Relaxed point defects in TaMg2Ag3O6 (C2/m)

Each is one defect in a periodic cell, named by the atoms that it adds and removes. Nearby atoms may have rearranged, and its site needn't be the most stable one. Unless it was free, the lattice is the bulk crystal's, which may come from another functional.

O in place of one Ag atom (Ag17Mg12O37Ta6, charge -1), loosely relaxed in r2SCAN:
72
Lattice="7.1325 0 -6.2351 -5.3477 9.2527 0 8.9106 0 6.2352" pbc="T T T"
Ta 4.466 4.628 -6.228
O 6.284 1.495 -5.223
O 3.604 6.112 -5.205
O 6.302 1.607 -3.726
Ag 3.627 0.042 -3.125
Ag 8.803 0.055 -3.116
Ag 3.658 3.021 -3.121
Ag 8.782 3 -3.127
Ag 6.233 4.512 -3.119
Ag 0.913 4.653 -3.123
Ag 3.576 6.188 -3.114
Ag 6.225 7.701 -3.138
Ag 0.89 7.802 -3.126
O 3.625 0.006 -1.031
O 8.978 0.002 -1.026
O 14.331 0.027 -1.027
O 0.838 1.492 -1.041
O 6.211 1.498 -0.959
O 11.544 1.49 -1.037
O 3.533 3.146 -1.033
O 8.874 3.149 -1.023
O 0.963 4.644 -1.041
O 6.31 4.631 -1.021
O 11.66 4.627 -1.036
O -1.819 6.106 -1.038
O 3.533 6.113 -1.029
O 8.884 6.122 -1.026
O 0.86 7.774 -1.033
O 6.204 7.773 -1.044
Ta 5.382 0.065 -0.075
Mg 2.672 1.545 0.01
Mg 8.008 1.541 0.01
Mg 13.348 1.548 0.007
Mg 0.006 3.109 -0.01
Mg 5.351 3.072 0.007
Mg 10.692 3.089 -0.001
Ta 2.675 4.618 -0.008
Ta 8.017 4.623 -0.016
Mg 0.002 6.196 0.016
Mg 5.351 6.168 -0.004
Mg 10.697 6.152 0.01
Mg -2.634 7.715 0.026
Mg 2.666 7.707 0.01
Mg 8.018 7.72 0.007
Ta 5.339 9.252 -0.021
O 1.682 0.005 1.019
O 12.398 0.006 1.02
O 4.457 1.481 1.045
O 9.839 1.484 1.025
O 1.806 3.149 1.009
O 12.511 3.147 1.02
O -0.962 4.631 1.016
O 4.387 4.624 1.03
O 9.736 4.632 1.03
O 1.824 6.1 1.034
O 7.172 6.122 1.028
O -0.85 7.776 1.029
O 4.498 7.767 1.022
O 9.849 7.79 1.013
O 7.178 3.168 1.055
O 1.718 9.227 1.052
Ag 4.409 1.538 3.113
Ag 9.822 1.57 3.108
Ag 7.125 3.08 3.128
Ag 4.431 4.609 3.116
Ag 1.763 6.159 3.119
Ag 7.147 6.199 3.115
Ag 4.477 7.688 3.099
Ag 1.766 9.245 3.12
O 7.095 3.135 5.208
O 4.442 7.74 5.192
Ta 3.596 9.207 6.178

O in place of one Ag atom (Ag17Mg12O37Ta6, charge -3), loosely relaxed in r2SCAN:
72
Lattice="7.1325 0 -6.2351 -5.3477 9.2527 0 8.9106 0 6.2352" pbc="T T T"
Ta 7.136 0.023 -6.172
O 6.317 1.48 -5.318
O 3.631 6.098 -5.193
Ag 7.686 2.56 -3.369
Ag 3.38 3.047 -3.184
Ag 6.248 4.997 -3.188
Ag 3.656 0.043 -3.089
Ag 0.933 4.633 -3.112
Ag 3.562 6.148 -3.083
Ag 0.921 7.707 -3.073
Ag 6.261 7.769 -3.111
Ag 3.582 9.219 -3.083
O 5.593 2.848 -2.964
Mg 5.449 3.002 -1.079
O 11.67 4.653 -1.057
O -1.837 6.127 -1.066
O 0.931 1.446 -1.038
O 11.578 1.464 -1.021
O 3.475 3.113 -0.994
O 8.885 3.144 -1.026
O 1.006 4.616 -1.03
O 6.383 4.748 -0.985
O 3.559 6.07 -0.995
O 8.933 6.113 -1.002
O 0.884 7.725 -0.994
O 6.236 7.771 -1.013
O -1.651 9.249 -1.003
O 3.682 9.212 -1.003
O 8.987 9.194 -1.011
O 6.357 1.307 -0.91
Mg 0.024 3.072 -0.082
Mg 10.701 3.097 -0.061
Mg 13.407 1.539 0.021
Ta -2.648 4.616 0.011
Ta 8.065 4.554 -0.005
Mg 0.029 6.153 -0.039
Mg 10.725 6.175 -0.004
Mg -2.639 7.707 0.002
Mg 2.697 7.652 0.016
Mg 8.06 7.67 0.027
Ta 5.39 9.234 0.024
Ta 5.402 0.016 0.062
Mg 2.711 1.523 0.055
Mg 8.069 1.513 0.056
Ta 2.715 4.551 0.124
Mg 5.389 6.144 0.062
O 12.483 3.147 0.929
O -0.933 4.64 0.902
O 9.879 1.474 1.033
O 9.803 4.653 1.036
O -0.84 7.688 1.046
O 4.443 1.332 1.121
O 1.834 3.111 1.087
O 7.311 3.131 1.085
O 4.364 4.722 1.106
O 1.806 6.081 1.057
O 7.221 6.133 1.068
O 4.533 7.764 1.058
O 9.883 7.767 1.072
O -3.614 9.223 1.066
O 1.785 9.153 1.117
O 7.095 9.249 1.052
Ag 9.844 1.526 3.124
Ag 7.12 3.063 3.111
Ag 4.484 4.645 3.135
Ag 1.798 6.142 3.147
Ag 7.169 6.202 3.116
Ag 4.498 7.689 3.145
Ag 4.477 1.539 3.151
Ag 1.827 9.166 3.168
O 7.096 3.124 5.166
O 4.454 7.77 5.216

O in place of one Ag atom (Ag17Mg12O37Ta6, charge -2, atomic moments summing to 0.9 μB), relaxed in r2SCAN:
72
Lattice="7.1325 0 -6.2351 -5.3477 9.2527 0 8.9106 0 6.2352" pbc="T T T"
Ta 7.132 0.022 -6.164
Ta 4.482 4.61 -6.223
O 6.325 1.472 -5.25
O 3.636 6.086 -5.184
Ag 7.708 2.446 -3.247
Ag 3.347 2.994 -3.173
Ag 6.344 4.999 -3.18
Ag 0.92 4.625 -3.11
Ag 3.56 6.138 -3.082
Ag 0.916 7.696 -3.082
Ag 6.28 7.786 -3.123
Ag -1.739 9.234 -3.096
Ag 3.611 9.166 -3.089
O 5.56 3.053 -2.92
O 8.866 3.144 -1.056
O 11.689 4.64 -1.063
O 6.409 4.784 -1.055
O -1.824 6.104 -1.057
O 6.337 1.34 -0.977
O 0.908 1.443 -1.032
O 11.582 1.462 -1.029
O 3.445 3.094 -1.016
O 0.996 4.616 -1.026
O 3.552 6.058 -1.001
O 8.946 6.116 -1.01
O 0.884 7.731 -1.005
O 6.236 7.78 -1.031
O -1.661 9.244 -1.018
O 3.678 9.213 -1.015
O 8.996 9.211 -1.011
Mg 5.421 3.059 -0.947
Mg 10.706 3.084 -0.076
Ta 5.4 0.028 0.027
Mg 8.056 1.519 0.039
Mg 13.413 1.533 0.027
Mg 0.031 3.067 -0.04
Ta 8.088 4.566 0.002
Mg 5.381 6.15 0.04
Mg 0.029 6.162 -0.035
Mg 10.737 6.177 -0.008
Mg -2.636 7.703 0.005
Mg 2.696 7.657 0.006
Mg 8.058 7.673 0.016
Ta 5.383 9.238 0.021
Mg 2.696 1.516 0.057
Ta 2.694 4.547 0.13
O 9.87 1.479 1.026
O 12.489 3.138 0.96
O 9.807 4.637 1.028
O -0.93 4.658 0.972
O -0.829 7.705 1.043
O 4.457 1.353 1.093
O 1.805 3.12 1.1
O 7.279 3.151 1.061
O 4.389 4.667 1.059
O 1.82 6.086 1.061
O 7.209 6.116 1.051
O 4.531 7.761 1.053
O 9.876 7.755 1.068
O -3.607 9.217 1.069
O 1.773 9.183 1.091
O 7.09 9.241 1.051
Ag 4.482 1.545 3.135
Ag 9.811 1.511 3.123
Ag 7.125 3.068 3.113
Ag 4.503 4.622 3.109
Ag 1.849 6.176 3.147
Ag 7.164 6.177 3.112
Ag 4.498 7.687 3.146
Ag 1.827 9.199 3.155
O 7.118 3.129 5.194
O 4.458 7.768 5.22

O in place of one Mg atom (Ag18Mg11O37Ta6, charge -2), loosely relaxed in r2SCAN:
72
Lattice="7.1325 0 -6.2351 -5.3477 9.2527 0 8.9106 0 6.2352" pbc="T T T"
O 3.593 6.055 -5.218
O 6.174 1.229 -5.11
Ag 0.918 7.694 -3.172
Ag 6.233 1.527 -3.095
Ag 3.595 3.073 -3.127
Ag 8.927 3.054 -3.122
Ag 3.594 6.154 -3.122
Ag 6.253 7.703 -3.112
Ag 3.578 9.224 -3.121
Ag 6.226 4.684 -2.969
O 1.151 4.841 -1.181
O 0.934 1.329 -1.108
O 8.886 3.124 -1.055
O 8.871 6.074 -1.065
O 0.878 7.813 -1.076
O 8.986 9.221 -1.058
O 11.499 1.432 -1.037
O 6.218 1.503 -1.024
O 3.555 3.12 -1.049
O 6.311 4.598 -0.958
O 11.646 4.641 -1.039
O -1.773 6.092 -1.025
O 3.624 6.121 -1.022
O 6.225 7.749 -1.013
O -1.694 9.233 -1.034
O 3.644 9.226 -1.036
Mg 0.065 6.185 -0.099
Ta 5.35 0.003 -0.007
Ta 0.013 0.054 -0.017
Mg 2.651 1.55 -0.008
Mg 8.038 1.521 -0.025
Mg 13.397 1.522 -0.012
Mg 5.345 3.086 0.027
Mg 10.727 3.068 -0.037
Ta 2.644 4.587 -0.016
Ta 8.057 4.614 -0.004
Mg 5.356 6.153 0.038
Mg 10.741 6.159 -0.011
Mg -2.685 7.668 0.017
Mg 2.698 7.681 -0.032
Mg 8.062 7.697 0.004
Ta 5.358 9.229 0.011
O -0.82 3.86 0.439
O 4.515 1.479 1.025
O 9.844 1.482 1.016
O 7.213 3.104 0.99
O 12.524 3.123 1.036
O 4.428 4.647 1.029
O 9.752 4.579 1
O 1.827 6.119 1.009
O 7.207 6.094 1.039
O 9.859 7.687 0.987
O -0.833 7.8 1.029
O -3.616 9.241 1.037
O 1.731 9.233 1.013
O 7.058 9.225 1.034
O 2.02 3.157 1.092
O 4.495 7.77 1.061
O -1.001 5.08 1.28
Ag 7.062 3.025 3.015
Ag 4.453 1.552 3.115
Ag 9.815 1.559 3.093
Ag 4.451 4.621 3.111
Ag 9.847 4.642 3.052
Ag 1.808 6.174 3.088
Ag 7.159 6.155 3.125
Ag 4.465 7.692 3.146
Ag 1.796 9.229 3.099
Ag 7.135 9.233 3.119
O 6.636 3.027 4.958
O 4.437 7.722 5.214
Ta 6.299 4.539 6.171

O in place of one Mg atom (Ag18Mg11O37Ta6, charge -4), loosely relaxed in r2SCAN:
72
Lattice="7.1325 0 -6.2351 -5.3477 9.2527 0 8.9106 0 6.2352" pbc="T T T"
O 3.609 6.052 -5.164
O 6.183 1.291 -5.023
Ag 6.244 4.62 -3.246
Ag 8.959 3.035 -3.08
Ag 3.614 3.128 -3.134
Ag 3.615 6.108 -3.098
Ag 0.907 7.678 -3.101
Ag 3.544 0 -3.015
Ag 6.231 1.517 -3.005
Ag 6.23 7.661 -3
Ag 3.551 9.226 -3.031
O 1.417 4.758 -1.229
O 6.383 4.593 -1.122
O 11.658 4.679 -1.06
O 0.936 1.368 -1.033
O 6.254 1.442 -0.952
O 11.366 1.377 -1.018
O 3.634 3.103 -1.021
O 8.909 3.078 -1.024
O 3.679 6.145 -0.982
O 8.892 6.104 -1.049
O -2.015 6.473 -0.969
O 0.822 7.727 -1
O 3.654 0.047 -0.938
O 6.24 7.754 -0.929
O 3.603 9.178 -0.947
O 8.953 9.22 -0.949
Mg -0.012 5.922 -0.412
Ta -0.015 0.097 0.029
Mg 8.035 1.507 0.045
Mg 2.682 1.572 0.043
Mg 5.403 3.055 -0.009
Mg 10.797 3.102 -0.013
Ta 8.054 4.603 -0.03
Mg 5.404 6.147 0.018
Mg 2.67 7.641 0.03
Ta 2.738 4.586 0.054
Mg 10.783 6.156 0.057
Mg 8.069 7.68 0.069
Ta -0.023 9.192 0.088
Ta 5.323 9.221 0.091
Mg 13.355 1.495 0.222
Mg -2.761 7.725 0.241
O -1.005 4.708 0.927
O 7.216 3.135 1.003
O 12.545 3.144 1.032
O 4.553 4.624 1.018
O 9.757 4.588 0.955
O 1.834 6.069 1.035
O 7.21 6.061 1.026
O 1.698 0.056 1.13
O 4.552 1.498 1.072
O 9.836 1.479 1.091
O 2.065 3.148 1.141
O 4.473 7.733 1.123
O 9.855 7.706 1.067
O 1.733 9.197 1.084
O 7.028 9.208 1.123
O -0.887 7.876 1.191
Ag 9.876 4.586 3.014
Ag 7.074 2.874 3.085
Ag 4.513 4.637 3.102
Ag 1.791 6.156 3.108
Ag 7.076 6.339 3.139
Ag 4.48 1.547 3.16
Ag 9.821 1.592 3.166
Ag 4.454 7.701 3.223
Ag 1.774 9.215 3.188
O 7.887 4.59 4.441
O 6.501 2.765 5.077
O 4.363 7.793 5.298
Ta 6.474 4.549 5.883

O in place of one Mg atom (Ag18Mg11O37Ta6, charge -1, atomic moments summing to 1 μB), loosely relaxed in r2SCAN:
72
Lattice="7.1325 0 -6.2351 -5.3477 9.2527 0 8.9106 0 6.2352" pbc="T T T"
O 3.594 6.052 -5.207
O 6.177 1.247 -5.118
Ag 0.918 7.704 -3.177
Ag 6.23 1.509 -3.097
Ag 3.592 3.064 -3.123
Ag 8.944 3.055 -3.112
Ag 3.571 6.143 -3.115
Ag 6.259 7.728 -3.113
Ag 3.572 9.22 -3.122
Ag 6.214 4.74 -2.97
O 1.131 4.818 -1.175
O 0.939 1.33 -1.113
O 8.882 3.126 -1.054
O 8.868 6.072 -1.073
O 0.882 7.812 -1.083
O 8.99 9.224 -1.067
O 11.516 1.443 -1.041
O 6.217 1.502 -1.027
O 3.552 3.122 -1.047
O 6.311 4.598 -0.967
O 11.651 4.633 -1.042
O -1.771 6.078 -1.02
O 3.616 6.11 -1.025
O 6.226 7.748 -1.02
O -1.691 9.231 -1.035
O 3.65 9.225 -1.042
Mg 0.07 6.199 -0.108
Ta 5.352 0.004 -0.011
Ta 0.019 0.059 -0.022
Mg 2.655 1.542 -0.005
Mg 8.037 1.52 -0.027
Mg 13.396 1.513 -0.017
Mg 5.341 3.083 0.02
Mg 10.721 3.063 -0.031
Ta 2.632 4.576 -0.014
Ta 8.059 4.62 -0.003
Mg 5.356 6.156 0.038
Mg 10.736 6.165 -0.009
Mg -2.683 7.672 0.016
Mg 2.7 7.683 -0.03
Mg 8.062 7.702 0
Ta 5.358 9.23 0.011
O -0.814 3.845 0.486
O 4.513 1.477 1.029
O 9.844 1.483 1.014
O 7.202 3.109 0.99
O 12.536 3.124 1.038
O 4.42 4.649 1.035
O 9.754 4.583 1.003
O 1.823 6.115 1.01
O 7.21 6.091 1.043
O 9.857 7.694 0.987
O -0.828 7.792 1.031
O -3.617 9.237 1.039
O 1.731 9.235 1.015
O 7.057 9.228 1.032
O 2.011 3.152 1.104
O 4.499 7.771 1.059
O -1.002 5.074 1.277
Ag 7.014 3.027 3.004
Ag 4.447 1.534 3.115
Ag 9.822 1.554 3.09
Ag 4.455 4.623 3.108
Ag 9.851 4.641 3.054
Ag 1.812 6.173 3.085
Ag 7.162 6.152 3.128
Ag 4.47 7.693 3.145
Ag 1.808 9.225 3.094
Ag 7.135 9.231 3.117
O 6.689 3.045 4.957
O 4.44 7.718 5.214
Ta 6.276 4.546 6.178

O in place of one Mg atom (Ag18Mg11O37Ta6, charge -3, atomic moments summing to 0.9 μB), loosely relaxed in r2SCAN:
72
Lattice="7.1325 0 -6.2351 -5.3477 9.2527 0 8.9106 0 6.2352" pbc="T T T"
O 3.635 6.036 -5.22
O 6.23 1.219 -5.02
Ag 3.602 3.139 -3.169
Ag 6.228 4.595 -3.196
Ag 8.955 3.053 -3.071
Ag 0.895 4.65 -3.121
Ag 3.614 6.109 -3.145
Ag 0.981 7.707 -3.1
Ag 3.596 9.225 -3.065
Ag 3.601 0.098 -3.043
Ag 6.274 1.538 -3.016
Ag 6.265 7.649 -3.038
O 0.96 1.307 -1.063
O 3.54 3.121 -1.061
O 6.353 4.588 -1.07
O 1.083 4.808 -1.105
O 3.679 0.03 -0.958
O 11.542 1.413 -0.994
O 6.244 1.5 -0.955
O 8.905 3.103 -0.998
O 11.602 4.601 -0.983
O 3.59 6.125 -1.03
O 8.898 6.059 -1.015
O 6.233 7.744 -0.966
O 0.892 7.82 -1.001
O 3.653 9.228 -0.98
O 8.989 9.173 -0.979
O -1.717 6.352 -0.93
Ta 0.019 0.044 0.022
Mg 8.053 1.532 0.042
Mg 2.669 1.553 0.046
Mg 5.348 3.096 0.024
Mg 10.757 3.09 0.044
Ta 2.627 4.573 -0.01
Ta 8.021 4.597 0.038
Mg 5.35 6.135 0.013
Mg 2.705 7.673 0.022
Ta 5.37 9.225 0.046
Ta 5.368 0 0.056
Mg 10.765 6.119 0.062
Mg 0.032 6.154 0.054
Mg -2.69 7.683 0.141
Mg 8.081 7.655 0.05
Mg 13.402 1.491 0.175
O 12.558 3.134 1
O 4.421 4.643 0.993
O -1.047 4.721 0.981
O 7.185 6.09 1.032
O 4.53 1.504 1.079
O 9.87 1.474 1.067
O 7.19 3.113 1.051
O 2.018 3.152 1.123
O 9.713 4.576 1.063
O 1.84 6.111 1.057
O 9.881 7.674 1.058
O -0.787 7.825 1.138
O 4.506 7.755 1.093
O -3.601 9.247 1.096
O 1.762 9.235 1.083
O 7.06 9.203 1.107
Ag 9.889 1.531 3.141
Ag 4.378 4.619 3.112
Ag 1.825 6.119 3.144
Ag 4.481 1.549 3.164
Ag 7.238 2.68 3.163
Ag 7.253 6.552 3.154
Ag 4.476 7.674 3.19
Ag 1.811 9.121 3.171
O 6.689 4.62 3.844
O 7.038 2.825 5.26
O 4.432 7.726 5.267
Ta 6.408 4.554 5.907

O in place of one Ta atom (Ag18Mg12O37Ta5, charge +1), loosely relaxed in r2SCAN:
72
Lattice="7.1325 0 -6.2351 -5.3477 9.2527 0 8.9106 0 6.2352" pbc="T T T"
Ta 4.487 4.59 -6.22
O 3.578 6.062 -5.176
O 6.206 1.54 -5.111
Ag 1.035 7.866 -3.159
Ag 9.002 0.004 -3.105
Ag 6.193 1.585 -3.135
Ag 3.561 3.053 -3.111
Ag 8.904 3.061 -3.106
Ag 0.879 4.645 -3.105
Ag 6.247 4.621 -3.116
Ag 3.567 6.124 -3.104
Ag 6.227 7.702 -3.127
O 0.965 1.644 -1.166
O 8.789 9.22 -1.167
O 6.192 1.481 -1.059
O 0.851 7.781 -1.058
O -1.709 9.235 -1.056
O 8.978 0.004 -1.03
O 11.532 1.462 -1.029
O 8.878 3.145 -1.02
O 3.544 3.154 -1.044
O 0.958 4.643 -1.036
O 6.314 4.635 -1.027
O 11.677 4.584 -1.045
O -1.851 6.105 -1.025
O 3.518 6.108 -1.033
O 8.89 6.089 -1.038
O 6.14 7.754 -1.045
Mg 10.724 6.085 -0.062
Mg 7.982 7.713 -0.121
Mg 2.581 1.485 -0.012
Mg 8.008 1.54 -0.001
Mg 13.446 1.479 0
Mg 0.001 2.954 -0.007
Mg 5.329 3.079 0.001
Mg 10.7 3.072 0.006
Ta 2.648 4.604 0.006
Ta 8.005 4.621 0.012
Mg -0.005 6.163 -0.015
Mg 5.325 6.166 0.017
Mg -2.729 7.722 0.047
Mg 2.663 7.707 0.001
Ta -0.022 9.247 -0.016
Ta 5.338 9.243 0.022
O 10.538 8.744 0.162
O 9.91 7.829 0.912
O 7.049 0.007 1.025
O 4.486 1.47 1.037
O 7.158 3.149 1.043
O -0.956 4.616 1.036
O 4.376 4.63 1.037
O 1.818 6.113 1.03
O 7.194 6.137 1.038
O -0.838 7.761 1.029
O 7.048 9.209 1.043
O 9.832 1.477 1.061
O 12.505 3.124 1.054
O 1.827 3.151 1.056
O 9.728 4.648 1.052
O 4.479 7.785 1.075
O -3.518 9.218 1.15
Ag 7.057 0 3.094
Ag 4.458 1.522 3.123
Ag 9.869 1.629 3.122
Ag 7.131 3.044 3.125
Ag 4.466 4.614 3.113
Ag 1.788 6.156 3.112
Ag 7.113 6.201 3.129
Ag 7.114 9.236 3.114
Ag 4.391 7.777 3.176
O 7.083 3.135 5.198
O 4.426 7.67 5.21

O in place of one Ta atom (Ag18Mg12O37Ta5, charge -1, atomic moments summing to 3.5 μB), loosely relaxed in r2SCAN:
72
Lattice="7.1325 0 -6.2351 -5.3477 9.2527 0 8.9106 0 6.2352" pbc="T T T"
Ta 4.472 4.611 -6.225
O 3.581 6.08 -5.205
O 6.13 1.704 -5.072
Ag 6.219 1.584 -3.079
Ag 3.562 3.055 -3.118
Ag 8.913 3.062 -3.101
Ag 6.245 4.622 -3.116
Ag 3.555 6.165 -3.124
Ag 6.215 7.688 -3.131
Ag 0.929 7.751 -3.1
Ag 3.614 9.25 -3.103
O 14.024 0.002 -1.157
O 0.995 1.712 -1.13
O 8.864 6.091 -1.055
O 8.963 0.006 -1.032
O 6.214 1.478 -1.02
O 11.511 1.485 -1.027
O 8.874 3.142 -1.013
O 3.553 3.153 -1.032
O 0.967 4.646 -1.041
O 6.313 4.627 -1.028
O 11.67 4.572 -1.049
O -1.806 6.087 -1.029
O 3.527 6.106 -1.042
O 0.863 7.773 -1.028
O 6.143 7.752 -1.046
O -1.678 9.251 -1.049
Mg 10.721 6.141 -0.105
Mg 7.994 7.718 -0.101
Ta 10.687 0.006 -0.004
Mg 2.614 1.498 0.008
Mg 8.014 1.536 0.005
Mg 13.418 1.505 0.006
Mg -0.005 3.002 0.009
Mg 5.345 3.082 0.002
Mg 10.695 3.078 0.009
Ta 2.662 4.607 -0.013
Ta 8.017 4.628 0.011
Mg 0.001 6.162 -0.009
Mg 5.327 6.165 -0.003
Mg -2.741 7.728 -0.01
Mg 2.667 7.705 -0.01
Ta -0.017 9.245 0.017
O 10.444 8.755 0.409
O 4.517 1.489 1.036
O 9.821 1.47 1.048
O 7.163 3.149 1.039
O 12.492 3.141 1.035
O -0.959 4.632 1.037
O 4.388 4.634 1.028
O 9.734 4.646 1.025
O 1.822 6.107 1.017
O 7.174 6.125 1.024
O 9.791 7.672 1.027
O -0.831 7.751 1.026
O 4.467 7.771 1.019
O 1.725 9.249 1.027
O 7.029 9.217 1.03
O 1.834 3.165 1.052
O -3.375 9.235 1.138
Ag 4.462 1.552 3.124
Ag 9.818 1.569 3.119
Ag 7.132 3.063 3.123
Ag 4.459 4.611 3.108
Ag 9.802 4.634 3.112
Ag 1.783 6.182 3.095
Ag 7.13 6.194 3.121
Ag 4.457 7.68 3.076
Ag 7.122 9.237 3.109
Ag 1.764 9.251 3.092
O 4.563 7.498 5.058
O 7.086 3.143 5.201

O in place of one Ta atom (Ag18Mg12O37Ta5, charge -3), loosely relaxed in r2SCAN:
72
Lattice="7.1325 0 -6.2351 -5.3477 9.2527 0 8.9106 0 6.2352" pbc="T T T"
Ta 4.493 4.603 -6.208
O 3.577 6.058 -5.182
O 6.096 1.755 -5.014
Ag 1.045 7.95 -3.215
Ag 8.995 0.009 -3.069
Ag 6.224 1.608 -3.063
Ag 3.562 3.042 -3.111
Ag 8.893 3.022 -3.101
Ag 6.233 4.601 -3.122
Ag 3.55 6.183 -3.104
Ag 6.216 7.684 -3.122
Ag -1.78 9.243 -3.097
O 1.032 1.763 -1.155
O 13.921 0.049 -1.141
O 11.669 4.566 -1.053
O 0.978 4.699 -1.052
O 8.842 6.053 -1.088
O 0.877 7.811 -1.079
O 6.237 1.492 -0.994
O 11.49 1.484 -1.005
O 8.865 3.129 -1.003
O 3.595 3.175 -1.014
O 6.303 4.627 -1.015
O -1.822 6.108 -1.027
O 3.54 6.121 -1.019
O 6.117 7.734 -1.024
O -1.671 9.243 -1.023
O 3.615 9.25 -0.994
O 10.234 8.394 -0.28
Mg 10.724 6.098 -0.109
Mg 7.98 7.714 -0.132
Ta 5.337 0.004 0.016
Ta 10.689 0.005 0.019
Mg 2.548 1.447 0.025
Mg 8.016 1.525 0.029
Mg -0.011 2.904 0.024
Mg 5.348 3.083 0.025
Mg 10.691 3.076 0.005
Ta 2.65 4.583 -0.037
Ta 8.008 4.62 0.006
Mg 0.017 6.183 -0.043
Mg 5.314 6.167 0.033
Mg 2.668 7.706 -0.001
Mg 13.443 1.51 0.098
Mg -2.726 7.746 0.109
O 9.795 7.65 0.888
O 4.561 1.504 1.045
O 9.817 1.476 1.049
O 12.457 3.166 1.028
O 4.388 4.642 1.041
O 9.731 4.641 1.012
O -0.948 4.684 1.02
O 1.83 6.119 1.007
O 7.178 6.125 1.026
O -0.77 7.734 1.026
O 1.737 9.238 1.043
O 1.838 3.185 1.058
O 7.168 3.151 1.053
O 4.468 7.775 1.066
O 7.021 9.201 1.06
O -3.292 9.233 1.214
Ag 7.109 0.003 3.119
Ag 4.457 1.542 3.136
Ag 9.827 1.582 3.129
Ag 7.146 3.04 3.142
Ag 4.459 4.621 3.112
Ag 9.807 4.637 3.103
Ag 1.781 6.178 3.072
Ag 7.136 6.219 3.126
Ag 4.43 7.743 3.148
O 7.079 3.15 5.212
O 4.598 7.507 5.151

O in place of one Ta atom (Ag18Mg12O37Ta5, charge -5), loosely relaxed in r2SCAN:
72
Lattice="7.1325 0 -6.2351 -5.3477 9.2527 0 8.9106 0 6.2352" pbc="T T T"
Ta 4.468 4.653 -6.214
O 3.573 6.127 -5.212
O 6.116 1.813 -5.063
Ag 8.968 0.007 -3.158
Ag 6.235 1.553 -3.119
Ag 3.575 3.031 -3.132
Ag 8.886 3.051 -3.099
Ag 0.894 4.555 -3.071
Ag 6.251 4.592 -3.101
Ag 3.535 6.219 -3.137
Ag 6.246 7.709 -3.11
Ag 0.806 7.585 -2.951
O 13.832 0.15 -1.302
O 1.051 1.835 -1.192
O 3.743 0.024 -1.066
O 8.978 0.001 -1.08
O 11.424 1.55 -1.056
O 6.236 1.469 -1.047
O 3.603 3.188 -1.027
O 8.85 3.162 -1.025
O 6.324 4.622 -1.031
O 11.642 4.614 -1.014
O 0.966 4.706 -0.983
O -1.733 6.098 -0.973
O 3.532 6.111 -1.048
O 8.852 6.084 -1.031
O 6.184 7.712 -1.026
O 0.909 7.784 -0.948
Mg 10.769 6.366 -0.171
Mg 8.173 7.878 -0.153
Ta 10.729 0.014 -0.069
Mg 2.571 1.491 -0.036
Mg 8.04 1.549 -0.047
Mg 13.497 1.536 0.012
Mg 0.004 2.967 -0.003
Mg 5.391 3.106 -0.027
Mg 10.68 3.09 -0.005
Ta 2.671 4.597 -0.016
Mg 5.327 6.16 -0.021
Mg 2.696 7.727 -0.02
Mg -2.752 7.788 -0.025
Ta 5.343 0.035 0.052
Ta 8.044 4.682 0.098
Mg 0.03 6.188 0.052
O 10.056 8.084 0.523
O 4.466 7.786 0.948
O 7.137 0.026 0.975
O 12.388 0.005 0.993
O 9.827 1.431 1.014
O 4.586 1.558 1.019
O 7.161 3.108 1.013
O 12.472 3.168 1.009
O 4.385 4.639 1.036
O 1.873 6.126 1.045
O -0.771 7.769 1.047
O 2.132 0.021 1.135
O 1.861 3.185 1.061
O 9.7 4.459 1.078
O -0.97 4.7 1.067
O 7.005 5.982 1.082
O 9.359 7.073 1.4
Ag 7.085 0.062 3.025
Ag 4.504 7.718 2.992
Ag 12.494 0 3.083
Ag 4.459 1.587 3.105
Ag 9.826 1.552 3.095
Ag 7.144 3.05 3.11
Ag 4.458 4.67 3.131
Ag 1.828 6.237 3.123
Ag 7.05 6.206 3.173
O 4.759 7.456 4.904
O 7.082 3.22 5.186

O in place of one Ta atom (Ag18Mg12O37Ta5, charge -2, atomic moments summing to 0.9 μB), loosely relaxed in r2SCAN:
72
Lattice="7.1325 0 -6.2351 -5.3477 9.2527 0 8.9106 0 6.2352" pbc="T T T"
Ta 4.492 4.575 -6.206
O 3.583 6.06 -5.174
O 6.11 1.69 -5.076
Ag 1.026 7.87 -3.22
Ag 8.988 0.007 -3.064
Ag 6.209 1.588 -3.113
Ag 3.56 3.035 -3.124
Ag 8.891 3.041 -3.109
Ag 6.231 4.603 -3.126
Ag 3.562 6.156 -3.091
Ag 6.234 7.679 -3.115
O 8.607 9.245 -1.216
O 1.023 1.694 -1.149
O 8.874 6.05 -1.067
O 0.863 7.785 -1.094
O 6.217 1.487 -1.036
O 11.489 1.473 -1.019
O 8.864 3.131 -1.018
O 3.578 3.175 -1.025
O 6.298 4.635 -1.019
O 11.657 4.61 -1.05
O 0.966 4.672 -1.04
O -1.878 6.135 -1.025
O 3.539 6.117 -1.01
O 6.118 7.729 -1.019
O -1.698 9.209 -1.041
O 3.616 9.238 -1.002
Mg 8.014 7.727 -0.139
Mg 2.592 1.48 -0.015
Mg 8.015 1.523 0.002
Mg 13.455 1.469 0.013
Mg 0 2.896 0.006
Mg 5.337 3.08 0.011
Mg 10.684 3.059 -0.009
Ta 2.648 4.589 -0.025
Ta 7.995 4.614 -0.005
Mg 10.702 6.03 -0.004
Mg 0.005 6.175 -0.042
Mg 2.669 7.7 0
O 10.694 8.611 0.023
Ta 5.345 9.246 0.031
Ta -0.008 9.251 -0.032
Mg 5.319 6.171 0.051
Mg -2.68 7.712 0.125
O 9.877 7.705 0.852
O 4.533 1.483 1.015
O 9.813 1.474 1.043
O 7.154 3.138 1.029
O 12.46 3.154 1.01
O 4.386 4.636 1.047
O 9.712 4.605 1.037
O -0.953 4.667 1.011
O 1.819 6.116 1.012
O 7.205 6.129 1.033
O -0.782 7.745 1.026
O 1.721 9.24 0.999
O 7.038 9.201 1.039
O 1.84 3.17 1.054
O 4.475 7.779 1.096
O -3.273 9.245 1.205
Ag 7.043 0.012 3.06
Ag 4.453 1.539 3.118
Ag 9.828 1.586 3.124
Ag 7.137 3.043 3.113
Ag 4.451 4.642 3.116
Ag 9.799 4.615 3.122
Ag 1.784 6.174 3.086
Ag 7.117 6.221 3.128
Ag 7.123 9.236 3.116
Ag 4.296 7.885 3.22
O 7.077 3.16 5.181
O 4.361 7.714 5.379
